Relaxed surfaces of Sc5PS4 (Immm)

Miller indices refer to the conventional cell with roughly a = 3.7 Å, b = 5.2 Å, c = 18.6 Å. A slab's termination, or an adsorbate's site, needn't be the most stable one. Unless it was free, the lattice is the bulk crystal's, which may come from another functional.

A (105) slab with O added as an adsorbate (1 O, 8 P, 32 S and 40 Sc atoms), relaxed in r2SCAN with the first 40 atoms held:
81
Lattice="10.4485 0 0 -2.6121 13.0905 0 0 0 22.819" pbc="T T F"
S 2.612 2.587 6.126
S 7.836 2.587 6.126
P 0 5.253 6.065
P 5.224 5.253 6.065
S 2.612 7.888 6.146
S 7.836 7.888 6.146
S 0 10.473 6.108
S 5.224 10.473 6.108
S 2.612 13.079 6.115
S 7.836 13.079 6.115
Sc 0 2.668 6.392
Sc 5.224 2.668 6.392
Sc 2.612 5.252 6.386
Sc 7.836 5.252 6.386
Sc 0 7.823 6.419
Sc 5.224 7.823 6.419
Sc 0 13.065 6.445
Sc 5.224 13.065 6.445
Sc 2.612 10.477 6.456
Sc 7.836 10.477 6.456
Sc 2.612 2.615 8.848
Sc 7.836 2.615 8.848
Sc 0 5.221 8.795
Sc 5.224 5.221 8.795
Sc 2.612 7.875 8.827
Sc 7.836 7.875 8.827
Sc 0 10.471 8.806
Sc 5.224 10.471 8.806
Sc 0 0.02 8.872
Sc 5.224 0.02 8.872
P 0 2.622 8.866
P 5.224 2.622 8.866
S 2.612 5.257 8.888
S 7.836 5.257 8.888
S 0 7.857 8.898
S 5.224 7.857 8.898
S 2.612 10.477 8.919
S 7.836 10.477 8.919
S 0 13.078 8.894
S 5.224 13.078 8.894
Sc -0.019 2.581 11.398
S 7.804 2.637 11.422
S 5.259 5.242 11.388
Sc 2.655 5.262 11.402
S 7.871 7.849 11.426
S 2.639 7.889 11.41
S 0.004 10.466 11.448
S 5.226 10.459 11.432
P 7.82 13.066 11.44
Sc 2.595 0.027 11.49
P 5.201 0.024 11.464
Sc 7.811 0.008 11.465
Sc 5.186 2.622 11.455
Sc 7.856 5.245 11.515
Sc 0.02 7.84 11.494
Sc 5.27 7.839 11.492
Sc 2.605 10.526 11.52
Sc 7.848 10.466 11.52
S 2.587 2.657 11.59
S 0.029 5.233 11.562
Sc 7.735 2.623 13.876
Sc 5.348 5.274 13.854
S 2.81 5.424 13.932
Sc 7.877 7.874 13.913
Sc 2.661 7.988 13.89
Sc 5.227 10.466 13.935
Sc 7.8 12.982 13.916
Sc 2.573 13.079 13.949
S -0.196 2.463 13.962
Sc 0.002 10.469 13.962
S 7.79 0.019 14.18
S 2.565 0.077 14.227
S 5.149 2.687 14.25
S 7.934 5.207 14.248
S 0.057 7.784 14.192
S 5.275 7.851 14.171
P 7.847 10.428 14.257
P 2.607 10.513 14.26
Sc 2.353 2.884 14.453
Sc 0.274 4.981 14.473
O 1.331 3.938 15.699

A (105) slab with O added as an adsorbate (1 O, 8 P, 32 S and 40 Sc atoms), relaxed in r2SCAN with the first 40 atoms held:
81
Lattice="10.4485 0 0 -2.6121 13.0905 0 0 0 22.819" pbc="T T F"
S 2.612 2.587 6.126
S 7.836 2.587 6.126
P 0 5.253 6.065
P 5.224 5.253 6.065
S 2.612 7.888 6.146
S 7.836 7.888 6.146
S 0 10.473 6.108
S 5.224 10.473 6.108
S 2.612 13.079 6.115
S 7.836 13.079 6.115
Sc 0 2.668 6.392
Sc 5.224 2.668 6.392
Sc 2.612 5.252 6.386
Sc 7.836 5.252 6.386
Sc 0 7.823 6.419
Sc 5.224 7.823 6.419
Sc 0 13.065 6.445
Sc 5.224 13.065 6.445
Sc 2.612 10.477 6.456
Sc 7.836 10.477 6.456
Sc 2.612 2.615 8.848
Sc 7.836 2.615 8.848
Sc 0 5.221 8.795
Sc 5.224 5.221 8.795
Sc 2.612 7.875 8.827
Sc 7.836 7.875 8.827
Sc 0 10.471 8.806
Sc 5.224 10.471 8.806
Sc 0 0.02 8.872
Sc 5.224 0.02 8.872
P 0 2.622 8.866
P 5.224 2.622 8.866
S 2.612 5.257 8.888
S 7.836 5.257 8.888
S 0 7.857 8.898
S 5.224 7.857 8.898
S 2.612 10.477 8.919
S 7.836 10.477 8.919
S 0 13.078 8.894
S 5.224 13.078 8.894
Sc 0.024 2.598 11.44
Sc 5.201 2.599 11.44
S 7.837 2.639 11.44
S 0.001 5.237 11.412
S 5.226 5.238 11.412
S 2.613 7.858 11.426
S 7.837 7.857 11.421
S -0.001 10.462 11.436
S 5.225 10.461 11.434
P 0 0.001 11.462
Sc 2.611 0.031 11.472
P 5.223 0.003 11.46
Sc 7.837 0.016 11.478
S 2.612 2.643 11.51
Sc 2.615 5.235 11.472
Sc 7.837 5.242 11.528
Sc 0.002 7.841 11.488
Sc 5.221 7.843 11.487
Sc 2.611 10.497 11.516
Sc 7.836 10.495 11.517
Sc 7.837 2.648 13.902
Sc -0.02 5.249 13.885
Sc 5.246 5.251 13.885
Sc 2.614 7.922 13.913
Sc 7.839 7.886 13.905
Sc -0.001 10.441 13.948
Sc 5.226 10.458 13.942
Sc 2.611 13.046 13.948
Sc 7.839 13.035 13.949
S -0.046 2.639 14.146
S 5.272 2.645 14.146
S 2.614 5.293 14.126
S 0 13.06 14.143
S 7.838 0.036 14.182
S 7.837 5.241 14.207
S 0.004 7.824 14.171
S 5.223 7.834 14.169
P 2.615 10.472 14.241
P 7.835 10.455 14.239
Sc 2.612 2.628 14.782
O 2.615 2.64 16.476

A (105) slab (8 P, 32 S and 40 Sc atoms), relaxed in r2SCAN with the first 40 atoms held:
80
Lattice="10.4485 0 0 -2.6121 13.0905 0 0 0 22.819" pbc="T T F"
S 2.612 2.587 6.126
S 7.836 2.587 6.126
P 0 5.253 6.065
P 5.224 5.253 6.065
S 2.612 7.888 6.146
S 7.836 7.888 6.146
S 0 10.473 6.108
S 5.224 10.473 6.108
S 2.612 13.079 6.115
S 7.836 13.079 6.115
Sc 0 2.668 6.392
Sc 5.224 2.668 6.392
Sc 2.612 5.252 6.386
Sc 7.836 5.252 6.386
Sc 0 7.823 6.419
Sc 5.224 7.823 6.419
Sc 0 13.065 6.445
Sc 5.224 13.065 6.445
Sc 2.612 10.477 6.456
Sc 7.836 10.477 6.456
Sc 2.612 2.615 8.848
Sc 7.836 2.615 8.848
Sc 0 5.221 8.795
Sc 5.224 5.221 8.795
Sc 2.612 7.875 8.827
Sc 7.836 7.875 8.827
Sc 0 10.471 8.806
Sc 5.224 10.471 8.806
Sc 0 0.02 8.872
Sc 5.224 0.02 8.872
P 0 2.622 8.866
P 5.224 2.622 8.866
S 2.612 5.257 8.888
S 7.836 5.257 8.888
S 0 7.857 8.898
S 5.224 7.857 8.898
S 2.612 10.477 8.919
S 7.836 10.477 8.919
S 0 13.078 8.894
S 5.224 13.078 8.894
Sc 0.001 2.607 11.447
S 2.614 2.642 11.431
Sc 5.227 2.608 11.447
S 7.838 2.642 11.43
S 0.001 5.24 11.4
S 5.223 5.24 11.4
S 2.612 7.861 11.421
S 7.836 7.862 11.42
S 0 10.46 11.433
S 5.224 10.46 11.433
P 0 0.004 11.454
Sc 2.612 0.01 11.472
P 5.224 0.005 11.454
Sc 7.837 0.008 11.473
Sc 2.612 5.254 11.525
Sc 7.838 5.255 11.515
Sc -0.003 7.84 11.496
Sc 5.224 7.842 11.498
Sc 2.613 10.496 11.523
Sc 7.836 10.494 11.525
Sc 2.612 2.655 13.882
Sc 7.836 2.658 13.88
Sc 0.003 5.244 13.866
Sc 5.219 5.245 13.866
Sc 2.614 7.891 13.904
Sc 7.835 7.895 13.902
Sc 0.001 10.463 13.937
Sc 5.223 10.46 13.938
Sc 2.611 13.048 13.932
Sc 7.839 13.051 13.931
S 2.612 0.04 14.192
S 7.837 0.042 14.192
S -0.001 2.639 14.202
S 5.225 2.639 14.203
S 2.611 5.246 14.22
S 7.836 5.246 14.214
S -0.001 7.83 14.179
S 5.225 7.83 14.181
P 2.612 10.465 14.253
P 7.837 10.466 14.254

A (010) slab (4 P, 16 S and 20 Sc atoms), relaxed in r2SCAN:
40
Lattice="3.7019 0 0 0 18.516 0 0 0 22.7364" pbc="T T F"
S 1.851 1.854 7.321
S 1.851 5.52 7.344
P 1.851 9.258 7.307
S 1.851 12.996 7.344
S 1.851 16.662 7.321
Sc 0 7.46 7.589
Sc 0 11.056 7.589
Sc 0 0 7.654
Sc 0 3.686 7.663
Sc 0 14.83 7.663
Sc 1.851 9.258 10.041
P 0 0 10.12
Sc 1.851 1.818 10.063
S 0 3.699 10.116
Sc 1.851 5.535 10.052
S 0 7.39 10.068
S 0 11.126 10.068
Sc 1.851 12.981 10.052
S 0 14.817 10.116
Sc 1.851 16.698 10.063
S 1.851 5.559 12.621
P 1.851 9.258 12.616
S 1.851 12.957 12.621
Sc 0 0 12.696
S 1.851 1.868 12.668
Sc 0 3.723 12.684
Sc 0 7.44 12.674
Sc 0 11.076 12.674
Sc 0 14.793 12.684
S 1.851 16.648 12.668
Sc 1.851 1.798 15.148
Sc 1.851 5.572 15.073
Sc 1.851 9.258 15.083
Sc 1.851 12.944 15.073
Sc 1.851 16.718 15.148
P 0 0 15.429
S 0 3.738 15.392
S 0 7.404 15.416
S 0 11.111 15.416
S 0 14.778 15.392

A (010) slab with O added as an adsorbate (1 O, 8 P, 32 S and 40 Sc atoms), relaxed in r2SCAN with the first 40 atoms held:
81
Lattice="7.4039 0 0 0 18.516 0 0 0 22.7364" pbc="T T F"
S 1.851 1.854 6.071
S 5.553 1.854 6.071
S 1.851 5.52 6.094
S 5.553 5.52 6.094
P 1.851 9.258 6.057
P 5.553 9.258 6.057
S 1.851 12.996 6.094
S 5.553 12.996 6.094
S 1.851 16.662 6.071
S 5.553 16.662 6.071
Sc 0 7.46 6.339
Sc 3.702 7.46 6.339
Sc 0 11.056 6.339
Sc 3.702 11.056 6.339
Sc 0 0 6.404
Sc 3.702 0 6.404
Sc 0 3.686 6.413
Sc 3.702 3.686 6.413
Sc 0 14.83 6.413
Sc 3.702 14.83 6.413
Sc 1.851 1.818 8.813
Sc 5.553 1.818 8.813
Sc 1.851 5.535 8.802
Sc 5.553 5.535 8.802
S 0 7.39 8.818
S 3.702 7.39 8.818
Sc 1.851 9.258 8.791
Sc 5.553 9.258 8.791
S 0 11.126 8.818
S 3.702 11.126 8.818
Sc 1.851 12.981 8.802
Sc 5.553 12.981 8.802
Sc 1.851 16.698 8.813
Sc 5.553 16.698 8.813
P 0 0 8.87
P 3.702 0 8.87
S 0 3.699 8.866
S 3.702 3.699 8.866
S 0 14.817 8.866
S 3.702 14.817 8.866
S 1.868 1.847 11.416
S 5.536 1.847 11.416
Sc 0 3.696 11.353
Sc 3.702 3.731 11.447
Sc 3.702 7.431 11.441
Sc 0 7.462 11.362
P 1.865 9.272 11.359
P 5.539 9.272 11.359
Sc 0 11.085 11.406
Sc 3.702 11.101 11.409
S 1.847 12.966 11.363
S 5.557 12.966 11.363
Sc 0 14.796 11.425
Sc 3.702 14.793 11.424
S 1.848 16.64 11.41
S 5.556 16.64 11.41
Sc 0 18.508 11.436
Sc 3.702 18.492 11.434
S 1.846 5.552 11.549
S 5.558 5.552 11.549
Sc 1.898 9.332 13.823
Sc 5.506 9.332 13.823
Sc 1.843 12.962 13.813
Sc 5.561 12.962 13.813
Sc 1.888 1.724 13.901
Sc 5.516 1.724 13.901
S 0 3.488 13.887
S 0 7.638 13.92
Sc 1.841 16.678 13.887
Sc 5.563 16.678 13.887
S 0 11.144 14.143
S 0 14.773 14.148
S 3.702 14.773 14.138
S 3.702 3.718 14.224
S 3.702 7.419 14.247
S 3.702 11.17 14.171
P 3.702 18.446 14.177
P 0 18.471 14.172
Sc 1.487 5.559 14.469
Sc 5.917 5.559 14.469
O 0 5.548 15.696

A (010) slab with O added as an adsorbate (1 O, 8 P, 32 S and 40 Sc atoms), relaxed in r2SCAN with the first 40 atoms held:
81
Lattice="7.4039 0 0 0 18.516 0 0 0 22.7364" pbc="T T F"
S 1.851 1.854 6.071
S 5.553 1.854 6.071
S 1.851 5.52 6.094
S 5.553 5.52 6.094
P 1.851 9.258 6.057
P 5.553 9.258 6.057
S 1.851 12.996 6.094
S 5.553 12.996 6.094
S 1.851 16.662 6.071
S 5.553 16.662 6.071
Sc 0 7.46 6.339
Sc 3.702 7.46 6.339
Sc 0 11.056 6.339
Sc 3.702 11.056 6.339
Sc 0 0 6.404
Sc 3.702 0 6.404
Sc 0 3.686 6.413
Sc 3.702 3.686 6.413
Sc 0 14.83 6.413
Sc 3.702 14.83 6.413
Sc 1.851 1.818 8.813
Sc 5.553 1.818 8.813
Sc 1.851 5.535 8.802
Sc 5.553 5.535 8.802
S 0 7.39 8.818
S 3.702 7.39 8.818
Sc 1.851 9.258 8.791
Sc 5.553 9.258 8.791
S 0 11.126 8.818
S 3.702 11.126 8.818
Sc 1.851 12.981 8.802
Sc 5.553 12.981 8.802
Sc 1.851 16.698 8.813
Sc 5.553 16.698 8.813
P 0 0 8.87
P 3.702 0 8.87
S 0 3.699 8.866
S 3.702 3.699 8.866
S 0 14.817 8.866
S 3.702 14.817 8.866
S 1.851 1.862 11.426
S 5.553 1.861 11.428
Sc 0.007 3.721 11.408
Sc 3.695 3.721 11.408
S 5.553 5.558 11.392
Sc 0.007 7.438 11.407
Sc 3.695 7.438 11.407
P 1.851 9.261 11.37
P 5.553 9.258 11.366
Sc 3.703 11.078 11.415
Sc 7.403 11.078 11.415
S 1.851 12.959 11.371
S 5.553 12.96 11.37
Sc -0.001 14.796 11.423
Sc 3.702 14.795 11.423
S 1.851 16.646 11.417
S 5.553 16.646 11.417
Sc 0 18.511 11.438
Sc 3.702 18.511 11.438
S 1.851 5.552 11.45
Sc 1.851 9.266 13.841
Sc 5.553 9.294 13.836
Sc 1.851 12.946 13.825
Sc 5.553 12.94 13.824
Sc 1.851 1.788 13.913
Sc 5.553 1.764 13.92
Sc 5.553 5.562 13.855
Sc 1.851 16.7 13.896
Sc 5.553 16.704 13.897
S 3.742 3.687 14.072
S 7.364 3.687 14.072
S 3.738 7.44 14.098
S 7.368 7.44 14.098
S 3.703 14.775 14.134
S 7.403 14.775 14.134
S 0.005 11.121 14.151
S 3.697 11.122 14.151
P 0.004 18.495 14.171
P 3.697 18.495 14.171
Sc 1.851 5.555 14.733
O 1.852 5.539 16.425

A (010) slab (8 P, 32 S and 40 Sc atoms), relaxed in r2SCAN with the first 40 atoms held:
80
Lattice="7.4039 0 0 0 18.516 0 0 0 22.7364" pbc="T T F"
S 1.851 1.854 6.071
S 5.553 1.854 6.071
S 1.851 5.52 6.094
S 5.553 5.52 6.094
P 1.851 9.258 6.057
P 5.553 9.258 6.057
S 1.851 12.996 6.094
S 5.553 12.996 6.094
S 1.851 16.662 6.071
S 5.553 16.662 6.071
Sc 0 7.46 6.339
Sc 3.702 7.46 6.339
Sc 0 11.056 6.339
Sc 3.702 11.056 6.339
Sc 0 0 6.404
Sc 3.702 0 6.404
Sc 0 3.686 6.413
Sc 3.702 3.686 6.413
Sc 0 14.83 6.413
Sc 3.702 14.83 6.413
Sc 1.851 1.818 8.813
Sc 5.553 1.818 8.813
Sc 1.851 5.535 8.802
Sc 5.553 5.535 8.802
S 0 7.39 8.818
S 3.702 7.39 8.818
Sc 1.851 9.258 8.791
Sc 5.553 9.258 8.791
S 0 11.126 8.818
S 3.702 11.126 8.818
Sc 1.851 12.981 8.802
Sc 5.553 12.981 8.802
Sc 1.851 16.698 8.813
Sc 5.553 16.698 8.813
P 0 0 8.87
P 3.702 0 8.87
S 0 3.699 8.866
S 3.702 3.699 8.866
S 0 14.817 8.866
S 3.702 14.817 8.866
Sc 0 0.001 11.442
Sc 3.702 0.002 11.442
S 1.85 1.867 11.417
S 5.554 1.867 11.417
Sc 0 3.723 11.428
Sc 3.702 3.722 11.429
S 1.852 5.559 11.37
S 5.552 5.559 11.37
Sc 0 7.439 11.418
Sc 3.702 7.44 11.42
P 1.851 9.258 11.364
P 5.553 9.258 11.364
Sc 0 11.077 11.418
Sc 3.702 11.076 11.42
S 1.851 12.956 11.369
S 5.553 12.956 11.369
Sc 0 14.793 11.428
Sc 3.702 14.794 11.427
S 1.851 16.649 11.418
S 5.553 16.649 11.418
Sc 1.849 5.572 13.819
Sc 5.555 5.572 13.819
Sc 1.85 9.257 13.829
Sc 5.554 9.257 13.829
Sc 1.85 12.942 13.819
Sc 5.553 12.942 13.819
Sc 1.851 1.8 13.895
Sc 5.553 1.8 13.895
Sc 1.851 16.719 13.895
Sc 5.553 16.719 13.895
S 0 3.738 14.14
S 3.702 3.738 14.141
S 0 14.779 14.14
S 3.702 14.779 14.139
P 0 0.001 14.18
P 3.702 0.001 14.18
S 0 7.404 14.164
S 3.702 7.403 14.164
S 0 11.111 14.165
S 3.702 11.11 14.165
